Relaxed point defects in Co6GeSi (P4/mmm)

Each is one defect in a periodic cell, named by the atoms that it adds and removes. Nearby atoms may have rearranged, and its site needn't be the most stable one. Unless it was free, the lattice is the bulk crystal's, which may come from another functional.

One Co vacancy (Co47Ge8Si8, net moment 70.1 μB), relaxed in r2SCAN:
63
Lattice="0 7.9013 -5.6324 7.9013 0 -5.6324 0 -7.9013 -5.6324" pbc="T T T"
Co 7.889 0.118 -16.797
Co 5.928 -1.984 -14.07
Ge 3.943 0 -14.069
Co 5.947 0.025 -12.665
Co 5.95 3.931 -12.662
Co 5.937 -3.949 -12.622
Co 3.961 -1.975 -12.638
Co 1.963 0.014 -12.613
Co 3.963 1.974 -12.642
Co 7.896 5.928 -12.63
Si 5.937 -1.955 -11.279
Co 3.972 0.008 -11.28
Si 5.933 5.911 -11.278
Si 5.968 -5.924 -11.231
Co 7.89 -4.064 -11.172
Si 1.932 1.978 -11.204
Si 5.92 1.977 -11.247
Co 5.901 -3.896 -9.896
Co 0.011 -1.952 -9.872
Co 3.946 -1.968 -9.877
Co 7.9 -1.993 -9.888
Co 2.009 -0.051 -9.897
Co 5.929 -0.004 -9.889
Co 3.93 1.979 -9.896
Co 5.923 3.958 -9.889
Co 6.11 -5.92 -8.596
Co 1.826 1.978 -8.573
Ge 0.004 0.104 -8.502
Ge 0.018 3.872 -8.497
Co 1.998 -5.929 -8.443
Ge 3.958 -3.962 -8.436
Co 1.974 -1.977 -8.437
Co 5.942 -1.964 -8.436
Ge 3.965 0.034 -8.436
Co 5.917 1.978 -8.449
Ge 3.948 3.935 -8.437
Ge 7.89 3.953 -8.444
Co 1.976 5.938 -8.434
Co 0.017 -5.927 -7.018
Co 1.963 -3.948 -6.997
Co 0.011 -1.972 -7.015
Co 3.946 -1.972 -7.02
Co 1.965 0.007 -7.027
Co 5.942 0.004 -6.989
Co 3.951 1.98 -6.988
Co 1.966 3.934 -7.011
Co 0.004 1.98 -6.927
Co 3.97 -3.954 -5.654
Si 1.974 5.906 -5.669
Si 1.975 -1.952 -5.621
Co 0.004 -0.013 -5.622
Co 3.943 0.001 -5.641
Si 1.994 1.978 -5.637
Co 0.004 3.969 -5.614
Co 3.942 3.954 -5.633
Co 2.005 -3.911 -4.278
Co 3.957 -1.979 -4.259
Co 1.979 0.011 -4.253
Co 5.895 -0.049 -4.262
Co 0.01 1.975 -4.241
Co 3.981 1.975 -4.247
Co 1.979 3.957 -4.239
Ge 0.004 -0.014 -2.811

One Ge vacancy (Co48Ge7Si8, net moment 73.8 μB), relaxed in r2SCAN:
63
Lattice="0 7.9013 -5.6324 7.9013 0 -5.6324 0 -7.9013 -5.6324" pbc="T T T"
Co 7.899 -1.932 -15.48
Co 5.972 0 -15.481
Co 5.968 -1.926 -14.086
Co 5.965 1.945 -14.083
Co 7.892 -1.933 -12.682
Co 5.969 -0.002 -12.681
Co 5.935 -3.926 -12.641
Co 3.971 -1.971 -12.643
Co 1.967 0.002 -12.614
Co 3.976 1.974 -12.635
Co 5.931 3.933 -12.636
Co 3.956 0 -11.263
Co 3.954 3.95 -11.256
Si 5.929 -1.979 -11.237
Co 0.013 0.009 -11.18
Si 5.922 1.985 -11.246
Co 5.93 -3.964 -9.889
Co 3.932 -1.971 -9.889
Co 5.944 0.004 -9.912
Co 3.945 1.974 -9.884
Co 5.93 3.97 -9.885
Co 1.946 -0.004 -9.844
Co 0.005 1.94 -9.844
Co 1.983 -5.923 -8.449
Ge 3.953 -3.949 -8.447
Co 5.926 -1.973 -8.446
Co 1.936 -1.947 -8.443
Ge 3.989 -0.002 -8.447
Co 1.939 1.93 -8.443
Co 5.936 1.98 -8.446
Ge 3.95 3.947 -8.446
Co 0.009 -5.935 -6.981
Co 1.977 -3.934 -7.003
Co 3.933 -1.973 -7.003
Co 1.943 -0.004 -7.048
Co 5.945 0.005 -6.981
Co 0.001 1.941 -7.048
Co 3.947 1.975 -7.008
Co 1.977 3.943 -7.009
Co 0.004 5.942 -6.982
Si 5.926 -1.975 -5.657
Co 0.006 0.006 -5.715
Si 1.98 -5.918 -5.645
Co 0.004 -3.949 -5.628
Si 1.99 -1.978 -5.615
Co 3.955 0 -5.631
Si 1.983 1.98 -5.618
Si 5.918 1.982 -5.647
Co 0.002 3.954 -5.631
Co 3.955 3.954 -5.638
Si 1.987 5.92 -5.648
Co 1.975 -3.964 -4.253
Co 0 -1.959 -4.28
Co 3.969 -1.973 -4.253
Co 1.966 0.002 -4.283
Co 0.006 1.965 -4.282
Co 3.975 1.975 -4.261
Co 1.977 3.972 -4.261
Ge 0 -3.915 -2.813
Co 1.978 -1.971 -2.816
Ge 0.004 0.002 -2.814
Ge 3.917 0.012 -2.815
Ge 0.014 3.916 -2.816

One Si vacancy (Co48Ge8Si7, net moment 73.1 μB), relaxed in r2SCAN:
63
Lattice="0 7.9013 -5.6324 7.9013 0 -5.6324 0 -7.9013 -5.6324" pbc="T T T"
Co 5.93 -1.974 -14.083
Co 5.931 1.978 -14.079
Co 5.93 -3.941 -12.64
Co 3.962 -1.973 -12.64
Co 7.898 -1.973 -12.64
Co 1.977 0.026 -12.624
Co 5.93 -0.005 -12.64
Co 3.932 1.98 -12.622
Co 5.926 3.961 -12.631
Co 7.897 5.933 -12.631
Si 5.925 -5.913 -11.263
Co 3.957 -3.946 -11.263
Si 1.99 -1.977 -11.263
Si 5.93 -1.974 -11.264
Co 0.046 0.042 -11.263
Co 3.931 0.024 -11.265
Si 5.935 1.966 -11.263
Co 3.914 3.912 -11.264
Co 7.9 3.958 -11.262
Si 5.929 5.928 -11.262
Co 5.931 -3.941 -9.888
Co 3.962 -1.972 -9.888
Co 7.897 -1.974 -9.888
Co 1.978 0.029 -9.906
Co 5.929 -0.006 -9.888
Co 3.932 1.979 -9.905
Co 5.924 3.96 -9.895
Co 7.898 5.934 -9.894
Ge 3.952 -3.952 -8.459
Co 1.979 1.978 -8.472
Ge 3.953 -7.897 -8.448
Co 1.98 -5.923 -8.422
Ge 0.006 -3.951 -8.448
Co 1.98 -1.972 -8.448
Co 5.93 -1.974 -8.444
Ge 0.009 0.008 -8.435
Ge 3.953 0.005 -8.446
Co 5.929 1.977 -8.448
Ge 3.95 3.948 -8.435
Ge 0.007 3.951 -8.446
Co 1.979 5.927 -8.448
Co 0.026 -5.927 -6.991
Co 1.981 -3.972 -6.99
Co 3.963 -1.977 -6.999
Co 1.983 0.004 -6.997
Co 5.935 -0.006 -6.998
Co 0.006 1.981 -6.997
Co 3.953 1.974 -6.996
Co 1.976 3.951 -6.997
Co 0.027 -3.971 -5.632
Si 1.968 -1.968 -5.631
Co 0.002 0 -5.631
Co 3.959 -0.003 -5.629
Si 1.979 1.978 -5.629
Co 0.028 -5.925 -4.273
Co 1.981 -3.973 -4.273
Co 3.962 -1.979 -4.262
Co 1.982 0.003 -4.263
Co 5.936 -0.005 -4.262
Co 0.005 1.98 -4.264
Co 3.954 1.975 -4.263
Co 1.977 3.952 -4.263
Ge 0.007 0.005 -2.827
